Relaxed structures from a DFT study of these cases:
- HfI4 adsorbed on a full inhibitor layer of bis(dimethylamino)dimethylsilane (bound by SiMe2(NMe2)2 → SiC6H17N2* + ½ H2; 1.9 per nm²) on bare Ru(0001)
- the reaction HfI4 → HfI4* (between the inhibitors) at a full inhibitor layer of bis(dimethylamino)dimethylsilane (bound by SiMe2(NMe2)2 → SiC6H17N2* + ½ H2; 1.9 per nm²) on bare Ru(0001)
- the reaction [C6H17N2Si]* + HfI4 → I* + [C6H17N2Si]HfI3* at a full inhibitor layer of bis(dimethylamino)dimethylsilane (bound by SiMe2(NMe2)2 → SiC6H17N2* + ½ H2; 1.9 per nm²) on bare Ru(0001)
- HfI4 adsorbed on a full inhibitor layer of bis(dimethylamino)dimethylsilane (bound by SiMe2(NMe2)2 → SiC6H17N2* + ½ H2; 1.9 per nm²), less one molecule per cell, on bare Ru(0001)
- the reaction HfI4 → HfI3* + I* at a full inhibitor layer of bis(dimethylamino)dimethylsilane (bound by SiMe2(NMe2)2 → SiC6H17N2* + ½ H2; 1.9 per nm²), less one molecule per cell, on bare Ru(0001)

They can include metastable forms and reference structures, such as a clean host or a free molecule. Learned potentials proposed many of the starting structures, and made any amorphous part.

A slab (C18H51N6Ru100Si3), relaxed in r2SCAN+rVV10 with the first 50 atoms held:
178
Lattice="13.485 0 0 -6.7425 11.6784 0 0 0 25" pbc="T T F"
Ru 0 1.557 6
Ru 2.697 1.557 6
Ru 5.394 1.557 6
Ru 8.091 1.557 6
Ru 10.788 1.557 6
Ru -1.349 3.893 6
Ru 1.348 3.893 6
Ru 4.045 3.893 6
Ru 6.742 3.893 6
Ru 9.439 3.893 6
Ru -2.697 6.229 6
Ru 0 6.229 6
Ru 2.697 6.229 6
Ru 5.394 6.229 6
Ru 8.091 6.229 6
Ru -4.046 8.564 6
Ru -1.349 8.564 6
Ru 1.348 8.564 6
Ru 4.045 8.564 6
Ru 6.742 8.564 6
Ru -5.394 10.9 6
Ru -2.697 10.9 6
Ru 0 10.9 6
Ru 2.697 10.9 6
Ru 5.394 10.9 6
Ru 1.348 0.779 8.126
Ru 4.045 0.779 8.126
Ru 6.742 0.779 8.126
Ru 9.439 0.779 8.126
Ru 12.136 0.779 8.126
Ru 0 3.114 8.126
Ru 2.697 3.114 8.126
Ru 5.394 3.114 8.126
Ru 8.091 3.114 8.126
Ru 10.788 3.114 8.126
Ru -1.349 5.45 8.126
Ru 1.348 5.45 8.126
Ru 4.045 5.45 8.126
Ru 6.742 5.45 8.126
Ru 9.439 5.45 8.126
Ru -2.697 7.786 8.126
Ru 0 7.786 8.126
Ru 2.697 7.786 8.126
Ru 5.394 7.786 8.126
Ru 8.091 7.786 8.126
Ru -4.046 10.121 8.126
Ru -1.349 10.121 8.126
Ru 1.348 10.121 8.126
Ru 4.045 10.121 8.126
Ru 6.742 10.121 8.126
Ru 8.086 1.553 10.247
Ru 9.446 3.888 10.245
Ru 2.717 6.222 10.232
Ru 5.398 6.22 10.242
Ru -1.358 8.575 10.249
Ru 1.357 8.562 10.244
Ru 6.752 8.571 10.248
Ru -5.4 10.904 10.248
Ru -2.702 10.906 10.232
Ru 2.698 10.902 10.249
Ru 5.391 1.549 10.262
Ru -0.003 1.563 10.272
Ru 2.693 1.558 10.254
Ru 10.796 1.563 10.254
Ru -1.35 3.884 10.253
Ru 1.347 3.887 10.272
Ru 4.047 3.895 10.251
Ru 6.739 3.894 10.255
Ru -2.693 6.231 10.255
Ru 0.003 6.219 10.253
Ru 8.089 6.228 10.251
Ru -4.04 8.565 10.255
Ru 4.045 8.572 10.262
Ru -0.015 10.903 10.257
Ru 5.397 10.899 10.252
Ru 1.382 0.785 12.285
Ru 4.049 0.791 12.308
Ru 6.743 0.818 12.306
Ru 9.405 0.762 12.271
Ru 2.716 3.075 12.297
Ru 5.39 3.102 12.305
Ru 8.061 3.126 12.293
Ru 10.725 3.113 12.334
Ru 6.756 5.444 12.285
Ru -1.374 5.47 12.29
Ru 1.389 5.463 12.298
Ru 9.418 5.474 12.293
Ru -2.733 7.759 12.303
Ru -0.032 7.8 12.295
Ru 2.732 7.774 12.316
Ru 5.439 7.804 12.312
Ru 8.109 7.772 12.292
Ru -4.051 10.119 12.307
Ru 1.331 10.132 12.321
Ru 4.044 10.111 12.281
Ru 6.757 10.096 12.281
Ru 12.142 0.741 12.359
Ru -0.002 3.131 12.389
Ru 4.045 5.465 12.372
Ru -1.313 10.096 12.38
C -0.12 9.357 14.015
C 2.927 6.203 14.051
H 1.883 5.749 14.181
H 2.726 7.35 14.175
H 0.076 8.222 14.164
H 0.906 9.808 14.244
H 5.515 8.025 14.415
H -4.189 10.373 14.383
C 10.343 3.006 14.457
H -1.523 5.017 14.49
N 12.106 0.615 14.607
H 5.5 4.409 14.588
H 4.238 10.511 14.62
H 0.725 0.348 14.744
H 10.002 0.306 14.749
H 9.477 2.38 14.713
N -0.212 3.339 14.673
H 3.981 0.698 14.802
H 0.174 5.42 14.822
H 6.518 10.544 14.788
H 10.126 3.998 14.869
H 1.827 3.751 15.05
C -0.622 4.713 15.047
H 1.419 2.058 15.143
H 6.224 6.522 15.084
C 4.195 11.518 15.063
C 6.547 11.589 15.131
Si 11.879 2.312 15.154
H -2.039 7.31 15.304
H -3.846 8.874 15.293
H 5.25 2.846 15.357
C 1.056 3.054 15.381
C 5.769 7.469 15.372
C -3.845 9.959 15.376
H 1.095 11.443 15.378
C 5.335 3.922 15.557
Si -1.098 9.572 15.632
N -2.57 10.483 15.748
C 4.176 0.244 15.798
Si 3.512 5.996 15.853
H 6.538 8.09 15.851
H 3.448 9.063 16.008
H 5.138 0.62 16.149
H -0.86 4.79 16.117
C -1.587 7.842 16.149
H -4.627 10.272 16.085
H 6.236 4.085 16.171
N 4.135 4.432 16.187
N 4.628 7.287 16.22
H 4.2 11.406 16.156
H 6.562 11.593 16.231
H 3.387 0.605 16.475
H 0.935 3.153 16.468
H -0.703 7.28 16.458
C 0.94 11.343 16.455
H 1.544 7.231 16.681
C 4.093 8.54 16.731
H 7.328 0.642 16.821
N 0.006 10.28 16.76
H 1.314 5.498 16.918
H 1.914 11.155 16.929
C 11.882 2.242 17.039
C 2.046 6.304 16.974
H -2.305 7.839 16.971
H 4.922 9.21 16.983
H 3.825 2.695 17.317
H 10.998 1.699 17.383
H -0.725 1.764 17.48
H -1.677 3.246 17.462
C 3.893 3.779 17.462
H 3.511 8.374 17.637
H 2.959 4.115 17.91
H 2.346 6.41 18.019
H 4.704 3.965 18.183
C -0.355 10.271 18.165
H -1.024 9.439 18.387
H -0.859 11.201 18.472
H 0.541 10.159 18.789

A slab (C12H34HfI4N4Ru100Si2), relaxed in r2SCAN+rVV10 with the first 50 atoms held:
157
Lattice="13.485 0 0 -6.7425 11.6784 0 0 0 25" pbc="T T F"
Ru 0 1.557 6
Ru 2.697 1.557 6
Ru 5.394 1.557 6
Ru 8.091 1.557 6
Ru 10.788 1.557 6
Ru -1.349 3.893 6
Ru 1.348 3.893 6
Ru 4.045 3.893 6
Ru 6.742 3.893 6
Ru 9.439 3.893 6
Ru -2.697 6.229 6
Ru 0 6.229 6
Ru 2.697 6.229 6
Ru 5.394 6.229 6
Ru 8.091 6.229 6
Ru -4.046 8.564 6
Ru -1.349 8.564 6
Ru 1.348 8.564 6
Ru 4.045 8.564 6
Ru 6.742 8.564 6
Ru -5.394 10.9 6
Ru -2.697 10.9 6
Ru 0 10.9 6
Ru 2.697 10.9 6
Ru 5.394 10.9 6
Ru 1.348 0.779 8.126
Ru 4.045 0.779 8.126
Ru 6.742 0.779 8.126
Ru 9.439 0.779 8.126
Ru 12.136 0.779 8.126
Ru 0 3.114 8.126
Ru 2.697 3.114 8.126
Ru 5.394 3.114 8.126
Ru 8.091 3.114 8.126
Ru 10.788 3.114 8.126
Ru -1.349 5.45 8.126
Ru 1.348 5.45 8.126
Ru 4.045 5.45 8.126
Ru 6.742 5.45 8.126
Ru 9.439 5.45 8.126
Ru -2.697 7.786 8.126
Ru 0 7.786 8.126
Ru 2.697 7.786 8.126
Ru 5.394 7.786 8.126
Ru 8.091 7.786 8.126
Ru -4.046 10.121 8.126
Ru -1.349 10.121 8.126
Ru 1.348 10.121 8.126
Ru 4.045 10.121 8.126
Ru 6.742 10.121 8.126
Ru 2.697 1.56 10.25
Ru 8.086 1.563 10.243
Ru -2.688 6.212 10.214
Ru -4.046 8.58 10.236
Ru -1.363 8.572 10.242
Ru 1.346 8.566 10.247
Ru 6.742 8.573 10.24
Ru 0.006 10.895 10.224
Ru 2.702 10.895 10.229
Ru -0.013 1.561 10.279
Ru 5.387 1.565 10.262
Ru 10.799 1.562 10.251
Ru -1.341 3.871 10.268
Ru 1.345 3.893 10.272
Ru 4.061 3.896 10.273
Ru 6.732 3.908 10.273
Ru 9.44 3.884 10.254
Ru -0.023 6.22 10.263
Ru 2.703 6.227 10.26
Ru 5.395 6.216 10.252
Ru 8.089 6.232 10.257
Ru 4.047 8.564 10.251
Ru -5.396 10.904 10.255
Ru -2.703 10.896 10.26
Ru 5.395 10.902 10.253
Ru 1.36 0.763 12.28
Ru 4.02 0.805 12.282
Ru 6.743 0.767 12.279
Ru 9.434 0.78 12.256
Ru 2.72 3.089 12.28
Ru 8.099 3.116 12.274
Ru -1.372 5.46 12.296
Ru 1.335 5.456 12.295
Ru 9.445 5.459 12.276
Ru -2.766 7.718 12.308
Ru -0.009 7.752 12.342
Ru 2.698 7.818 12.307
Ru 5.392 7.817 12.278
Ru 8.105 7.811 12.266
Ru 1.362 10.14 12.289
Ru 4.05 10.09 12.26
Ru 6.731 10.111 12.28
Ru -1.351 10.164 12.339
Ru 12.099 0.725 12.387
Ru 0.028 3.095 12.388
Ru 5.419 3.096 12.4
Ru 10.766 3.143 12.353
Ru 4.028 5.44 12.354
Ru 6.77 5.522 12.382
Ru -4.05 10.124 12.396
H 9.628 0.947 14.394
H 7.869 3.398 14.385
H 5.241 7.47 14.418
Hf -1.785 8.439 14.444
H 1.185 1.033 14.525
C 10.7 3.359 14.498
C 3.886 5.285 14.498
H 6.938 8.033 14.635
I 0.036 10.849 14.64
H 3.362 10.906 14.623
N 11.723 0.592 14.658
N 0.104 2.855 14.666
N 5.811 3.119 14.706
N 6.724 5.926 14.659
I 1.256 7.408 14.666
H 7.41 1.739 14.839
H 2.161 2.48 14.753
H 10.875 4.394 14.816
H 3.124 4.555 14.787
C 10.31 0.258 14.93
H 4.799 1.262 14.915
H 9.736 3.072 14.923
H 3.573 6.236 14.928
H 8.661 6.7 14.937
C 6.2 7.286 14.94
H 5.503 10.257 14.94
C 1.226 1.996 15.049
C 7.206 2.787 15.021
H 1.247 4.581 14.957
H -0.488 4.847 15.107
Si 11.982 2.284 15.2
Si 5.459 4.79 15.223
H 8.573 4.963 15.161
I -3.969 10.196 15.192
H 6.828 11.374 15.243
C 0.322 4.156 15.332
C 8.043 5.892 15.337
C 5.762 11.232 15.368
C 4.911 2.205 15.451
H 3.925 2.654 15.549
H 10.071 0.348 16
H 6.006 7.429 16.014
H 1.253 1.801 16.132
H 7.46 3.02 16.067
H 0.404 4.043 16.421
H 7.935 6.049 16.417
H 5.521 11.228 16.439
H 5.302 2.004 16.456
I -2.119 6.865 16.768
C 11.998 2.249 17.08
C 5.5 4.802 17.104
H 11.129 1.708 17.462
H -0.599 1.788 17.52
H -1.562 3.27 17.463
H 4.641 4.254 17.497
H 6.401 4.366 17.542
H 5.419 5.823 17.483

A slab (C12H34HfI4N4Ru100Si2), relaxed in r2SCAN+rVV10 with the first 50 atoms held:
157
Lattice="13.485 0 0 -6.7425 11.6784 0 0 0 25" pbc="T T F"
Ru 0 1.557 6
Ru 2.697 1.557 6
Ru 5.394 1.557 6
Ru 8.091 1.557 6
Ru 10.788 1.557 6
Ru -1.349 3.893 6
Ru 1.348 3.893 6
Ru 4.045 3.893 6
Ru 6.742 3.893 6
Ru 9.439 3.893 6
Ru -2.697 6.229 6
Ru 0 6.229 6
Ru 2.697 6.229 6
Ru 5.394 6.229 6
Ru 8.091 6.229 6
Ru -4.046 8.564 6
Ru -1.349 8.564 6
Ru 1.348 8.564 6
Ru 4.045 8.564 6
Ru 6.742 8.564 6
Ru -5.394 10.9 6
Ru -2.697 10.9 6
Ru 0 10.9 6
Ru 2.697 10.9 6
Ru 5.394 10.9 6
Ru 1.348 0.779 8.126
Ru 4.045 0.779 8.126
Ru 6.742 0.779 8.126
Ru 9.439 0.779 8.126
Ru 12.136 0.779 8.126
Ru 0 3.114 8.126
Ru 2.697 3.114 8.126
Ru 5.394 3.114 8.126
Ru 8.091 3.114 8.126
Ru 10.788 3.114 8.126
Ru -1.349 5.45 8.126
Ru 1.348 5.45 8.126
Ru 4.045 5.45 8.126
Ru 6.742 5.45 8.126
Ru 9.439 5.45 8.126
Ru -2.697 7.786 8.126
Ru 0 7.786 8.126
Ru 2.697 7.786 8.126
Ru 5.394 7.786 8.126
Ru 8.091 7.786 8.126
Ru -4.046 10.121 8.126
Ru -1.349 10.121 8.126
Ru 1.348 10.121 8.126
Ru 4.045 10.121 8.126
Ru 6.742 10.121 8.126
Ru 8.085 1.565 10.243
Ru -2.687 6.213 10.213
Ru -4.047 8.58 10.235
Ru -1.363 8.572 10.24
Ru 1.346 8.567 10.246
Ru 6.742 8.573 10.241
Ru 0.005 10.894 10.224
Ru 2.703 10.894 10.229
Ru -0.012 1.561 10.281
Ru 2.697 1.56 10.251
Ru 5.388 1.564 10.265
Ru 10.801 1.562 10.251
Ru -1.341 3.871 10.27
Ru 1.345 3.892 10.272
Ru 4.061 3.895 10.274
Ru 6.733 3.907 10.272
Ru 9.438 3.883 10.253
Ru -0.023 6.22 10.263
Ru 2.704 6.225 10.26
Ru 5.395 6.215 10.252
Ru 8.089 6.233 10.257
Ru 4.048 8.563 10.25
Ru -5.395 10.905 10.256
Ru -2.702 10.897 10.26
Ru 5.395 10.903 10.254
Ru 1.36 0.763 12.282
Ru 4.022 0.805 12.283
Ru 6.744 0.769 12.28
Ru 9.433 0.784 12.258
Ru 2.721 3.091 12.28
Ru 8.1 3.115 12.271
Ru -1.371 5.46 12.296
Ru 1.335 5.456 12.294
Ru 9.443 5.459 12.275
Ru -2.765 7.717 12.308
Ru -0.013 7.754 12.339
Ru 2.698 7.816 12.307
Ru 5.39 7.817 12.277
Ru 8.107 7.811 12.267
Ru 1.364 10.14 12.288
Ru 4.052 10.087 12.26
Ru 6.73 10.109 12.28
Ru -1.351 10.162 12.34
Ru 12.099 0.726 12.385
Ru 0.029 3.096 12.39
Ru 5.422 3.095 12.405
Ru 10.766 3.143 12.352
Ru 4.031 5.441 12.356
Ru 6.77 5.519 12.38
Ru -4.049 10.124 12.395
H 9.618 0.979 14.371
H 7.885 3.313 14.41
Hf -1.798 8.438 14.447
H 1.146 0.997 14.5
C 10.716 3.374 14.495
C 3.901 5.292 14.499
H 5.27 7.471 14.453
I 1.254 7.384 14.649
H 6.975 8.016 14.629
I 0.028 10.836 14.635
H 3.331 10.93 14.61
N 11.709 0.594 14.656
H 2.159 2.419 14.742
N 0.109 2.84 14.672
N 5.813 3.11 14.726
N 6.74 5.912 14.656
H 10.91 4.408 14.808
H 3.133 4.569 14.786
C 10.288 0.281 14.914
H 4.791 1.26 14.93
H 7.373 1.702 14.945
H 9.747 3.108 14.926
H 3.598 6.248 14.926
H 8.687 6.661 14.923
H 5.453 10.251 14.944
C 1.215 1.954 15.036
H 1.281 4.543 14.978
C 6.237 7.276 14.952
C 7.198 2.764 15.071
H -0.449 4.832 15.149
H 8.583 4.922 15.112
Si 11.982 2.283 15.201
Si 5.468 4.787 15.227
I -3.97 10.211 15.192
C 8.066 5.852 15.316
H 6.796 11.345 15.25
C 0.353 4.126 15.356
C 5.726 11.223 15.371
C 4.897 2.206 15.463
H 3.91 2.657 15.545
H 10.037 0.38 15.981
H 6.075 7.418 16.031
H 1.243 1.738 16.115
H 7.448 3.044 16.105
H 0.443 3.994 16.442
H 7.976 5.988 16.4
H 5.481 11.224 16.441
H 5.273 2.009 16.474
I -2.11 6.86 16.768
C 11.987 2.246 17.081
C 5.499 4.817 17.108
H 11.105 1.72 17.457
H -0.622 1.768 17.527
H -1.557 3.268 17.464
H 4.654 4.245 17.5
H 5.379 5.839 17.474
H 6.408 4.417 17.562

A slab (C12H34HfI4N4Ru100Si2), relaxed in r2SCAN+rVV10 with the first 50 atoms held:
157
Lattice="13.485 0 0 -6.7425 11.6784 0 0 0 25" pbc="T T F"
Ru 0 1.557 6
Ru 2.697 1.557 6
Ru 5.394 1.557 6
Ru 8.091 1.557 6
Ru 10.788 1.557 6
Ru -1.349 3.893 6
Ru 1.348 3.893 6
Ru 4.045 3.893 6
Ru 6.742 3.893 6
Ru 9.439 3.893 6
Ru -2.697 6.229 6
Ru 0 6.229 6
Ru 2.697 6.229 6
Ru 5.394 6.229 6
Ru 8.091 6.229 6
Ru -4.046 8.564 6
Ru -1.349 8.564 6
Ru 1.348 8.564 6
Ru 4.045 8.564 6
Ru 6.742 8.564 6
Ru -5.394 10.9 6
Ru -2.697 10.9 6
Ru 0 10.9 6
Ru 2.697 10.9 6
Ru 5.394 10.9 6
Ru 1.348 0.779 8.126
Ru 4.045 0.779 8.126
Ru 6.742 0.779 8.126
Ru 9.439 0.779 8.126
Ru 12.136 0.779 8.126
Ru 0 3.114 8.126
Ru 2.697 3.114 8.126
Ru 5.394 3.114 8.126
Ru 8.091 3.114 8.126
Ru 10.788 3.114 8.126
Ru -1.349 5.45 8.126
Ru 1.348 5.45 8.126
Ru 4.045 5.45 8.126
Ru 6.742 5.45 8.126
Ru 9.439 5.45 8.126
Ru -2.697 7.786 8.126
Ru 0 7.786 8.126
Ru 2.697 7.786 8.126
Ru 5.394 7.786 8.126
Ru 8.091 7.786 8.126
Ru -4.046 10.121 8.126
Ru -1.349 10.121 8.126
Ru 1.348 10.121 8.126
Ru 4.045 10.121 8.126
Ru 6.742 10.121 8.126
Ru 8.092 1.566 10.24
Ru -2.695 6.222 10.247
Ru 2.704 6.218 10.248
Ru 5.401 6.217 10.242
Ru -1.354 8.564 10.232
Ru 1.34 8.563 10.244
Ru 4.049 8.561 10.248
Ru 6.75 8.565 10.248
Ru -2.713 10.905 10.226
Ru 0.016 10.903 10.216
Ru 2.697 10.896 10.241
Ru -0.016 1.56 10.28
Ru 2.691 1.563 10.25
Ru 5.391 1.553 10.25
Ru 10.802 1.562 10.257
Ru -1.344 3.878 10.284
Ru 1.337 3.888 10.259
Ru 4.064 3.892 10.261
Ru 6.732 3.903 10.276
Ru 9.444 3.893 10.267
Ru -0.008 6.223 10.257
Ru 8.086 6.229 10.266
Ru -4.04 8.577 10.263
Ru -5.399 10.905 10.257
Ru 5.392 10.9 10.255
Ru 1.357 0.764 12.281
Ru 4.042 0.778 12.286
Ru 6.756 0.753 12.27
Ru 9.404 0.765 12.263
Ru 2.715 3.097 12.271
Ru 8.097 3.116 12.277
Ru 1.332 5.44 12.266
Ru 4.007 5.428 12.32
Ru -1.361 5.453 12.323
Ru 9.425 5.452 12.289
Ru -2.717 7.779 12.334
Ru 0.03 7.779 12.34
Ru 2.706 7.783 12.284
Ru 5.398 7.804 12.28
Ru 8.091 7.799 12.273
Ru 1.336 10.133 12.325
Ru 4.054 10.089 12.254
Ru 6.732 10.103 12.28
Ru -1.337 10.209 12.284
Ru 12.103 0.707 12.388
Ru 0.012 3.094 12.395
Ru 5.411 3.06 12.381
Ru 10.75 3.108 12.368
Ru 6.74 5.5 12.398
Ru -4.054 10.129 12.383
H 9.634 0.626 14.434
C 3.637 5.098 14.412
H 4.973 7.327 14.396
H 1.17 1.04 14.456
C 10.558 3.093 14.525
H 7.764 3.222 14.45
Hf -1.405 9.341 14.549
H 2.958 4.256 14.599
I 1.459 8.371 14.647
H 3.544 10.654 14.607
N 11.774 0.47 14.671
H 2.103 2.5 14.749
N 0.049 2.833 14.699
N 5.672 3.002 14.652
N 6.482 5.832 14.695
I -2.288 6.609 14.744
H 6.647 7.937 14.676
H 4.874 1.055 14.82
H 7.199 1.553 14.771
C 10.395 0.014 14.944
H 9.642 2.604 14.869
H 10.52 4.103 14.933
H 0.979 4.729 14.906
H 3.169 5.965 14.887
H 5.755 10.186 14.855
C 1.191 1.979 15.027
C 7.042 2.61 15.011
C 5.914 7.176 14.959
Si 11.949 2.165 15.22
Si 5.224 4.652 15.179
H 8.321 4.898 15.235
H 8.343 6.655 15.17
I -4.135 10.021 15.161
C 4.781 2.026 15.318
H 3.75 2.352 15.26
H -6.554 11.415 15.312
C 0.254 4.106 15.433
C 5.883 11.154 15.356
H -0.676 4.662 15.489
C 7.745 5.791 15.459
H 10.163 0.041 16.019
H 5.675 7.316 16.024
H 1.237 1.726 16.097
H 7.24 2.751 16.084
H 5.059 1.895 16.369
H 5.588 11.05 16.408
H 0.613 3.913 16.451
H 7.559 5.849 16.539
I -0.54 10.659 16.911
C 11.992 2.122 17.101
C 5.177 4.624 17.059
H 4.294 4.074 17.392
H 11.127 1.573 17.483
H -0.6 1.656 17.523
H -1.562 3.134 17.505
H 6.049 4.157 17.524
H 5.09 5.635 17.465

A slab (C12H34HfI4N4Ru100Si2), relaxed in r2SCAN+rVV10 with the first 50 atoms held:
157
Lattice="13.485 0 0 -6.7425 11.6784 0 0 0 25" pbc="T T F"
Ru 0 1.557 6
Ru 2.697 1.557 6
Ru 5.394 1.557 6
Ru 8.091 1.557 6
Ru 10.788 1.557 6
Ru -1.349 3.893 6
Ru 1.348 3.893 6
Ru 4.045 3.893 6
Ru 6.742 3.893 6
Ru 9.439 3.893 6
Ru -2.697 6.229 6
Ru 0 6.229 6
Ru 2.697 6.229 6
Ru 5.394 6.229 6
Ru 8.091 6.229 6
Ru -4.046 8.564 6
Ru -1.349 8.564 6
Ru 1.348 8.564 6
Ru 4.045 8.564 6
Ru 6.742 8.564 6
Ru -5.394 10.9 6
Ru -2.697 10.9 6
Ru 0 10.9 6
Ru 2.697 10.9 6
Ru 5.394 10.9 6
Ru 1.348 0.779 8.126
Ru 4.045 0.779 8.126
Ru 6.742 0.779 8.126
Ru 9.439 0.779 8.126
Ru 12.136 0.779 8.126
Ru 0 3.114 8.126
Ru 2.697 3.114 8.126
Ru 5.394 3.114 8.126
Ru 8.091 3.114 8.126
Ru 10.788 3.114 8.126
Ru -1.349 5.45 8.126
Ru 1.348 5.45 8.126
Ru 4.045 5.45 8.126
Ru 6.742 5.45 8.126
Ru 9.439 5.45 8.126
Ru -2.697 7.786 8.126
Ru 0 7.786 8.126
Ru 2.697 7.786 8.126
Ru 5.394 7.786 8.126
Ru 8.091 7.786 8.126
Ru -4.046 10.121 8.126
Ru -1.349 10.121 8.126
Ru 1.348 10.121 8.126
Ru 4.045 10.121 8.126
Ru 6.742 10.121 8.126
Ru 8.085 1.563 10.243
Ru -2.688 6.212 10.215
Ru -4.046 8.58 10.236
Ru -1.362 8.572 10.24
Ru 1.346 8.567 10.246
Ru 4.047 8.564 10.249
Ru 6.742 8.573 10.24
Ru 0.005 10.894 10.225
Ru 2.703 10.894 10.23
Ru -0.013 1.561 10.281
Ru 2.697 1.561 10.251
Ru 5.387 1.564 10.262
Ru 10.8 1.562 10.251
Ru -1.341 3.871 10.269
Ru 1.345 3.892 10.272
Ru 4.061 3.896 10.273
Ru 6.732 3.908 10.273
Ru 9.44 3.884 10.255
Ru -0.023 6.22 10.263
Ru 2.704 6.226 10.259
Ru 5.395 6.215 10.252
Ru 8.089 6.232 10.256
Ru -5.396 10.905 10.257
Ru -2.702 10.896 10.26
Ru 5.394 10.902 10.254
Ru 1.36 0.764 12.282
Ru 4.02 0.804 12.282
Ru 6.741 0.765 12.278
Ru 9.433 0.781 12.257
Ru 2.72 3.09 12.28
Ru 8.099 3.116 12.275
Ru -1.372 5.46 12.297
Ru 1.336 5.458 12.293
Ru 9.445 5.46 12.276
Ru -2.765 7.717 12.31
Ru -0.013 7.755 12.339
Ru 2.698 7.817 12.305
Ru 5.391 7.817 12.277
Ru 8.107 7.81 12.265
Ru 1.362 10.141 12.29
Ru 4.05 10.089 12.26
Ru 6.73 10.11 12.279
Ru -1.352 10.163 12.341
Ru 12.1 0.726 12.386
Ru 0.029 3.094 12.391
Ru 5.419 3.095 12.399
Ru 10.768 3.143 12.351
Ru 4.031 5.44 12.353
Ru 6.771 5.52 12.38
Ru -4.05 10.123 12.396
H 9.624 0.961 14.384
H 7.873 3.394 14.385
H 5.247 7.472 14.424
Hf -1.792 8.437 14.448
H 1.167 1.011 14.514
C 10.709 3.367 14.494
C 3.893 5.282 14.495
I 1.261 7.39 14.646
H 6.945 8.034 14.63
I 0.031 10.839 14.648
H 3.347 10.917 14.62
N 11.715 0.593 14.66
N 0.108 2.845 14.672
N 5.814 3.119 14.705
N 6.73 5.928 14.659
H 7.409 1.734 14.834
H 2.162 2.444 14.756
H 10.893 4.401 14.809
H 3.132 4.552 14.784
C 10.299 0.269 14.925
H 4.799 1.264 14.916
H 9.742 3.09 14.921
H 3.579 6.234 14.924
H 8.669 6.697 14.934
C 6.207 7.288 14.941
C 1.221 1.97 15.047
C 7.208 2.783 15.02
H 1.268 4.557 14.981
H 5.471 10.254 14.952
H -0.465 4.837 15.134
Si 11.982 2.284 15.201
Si 5.465 4.791 15.222
H 8.577 4.96 15.157
I -3.981 10.187 15.196
H 6.812 11.354 15.239
C 8.049 5.891 15.334
C 0.339 4.136 15.352
C 5.745 11.228 15.372
C 4.912 2.207 15.451
H 3.927 2.658 15.548
H 10.053 0.365 15.993
H 6.022 7.434 16.016
H 1.245 1.761 16.127
H 7.463 3.012 16.065
H 0.419 4.01 16.439
H 7.944 6.047 16.415
H 5.51 11.233 16.444
H 5.302 2.007 16.456
I -2.101 6.851 16.766
C 11.988 2.255 17.081
C 5.506 4.804 17.103
H 11.117 1.713 17.46
H -0.612 1.796 17.528
H -1.576 3.277 17.46
H 4.65 4.253 17.497
H 6.409 4.372 17.542
H 5.421 5.825 17.482
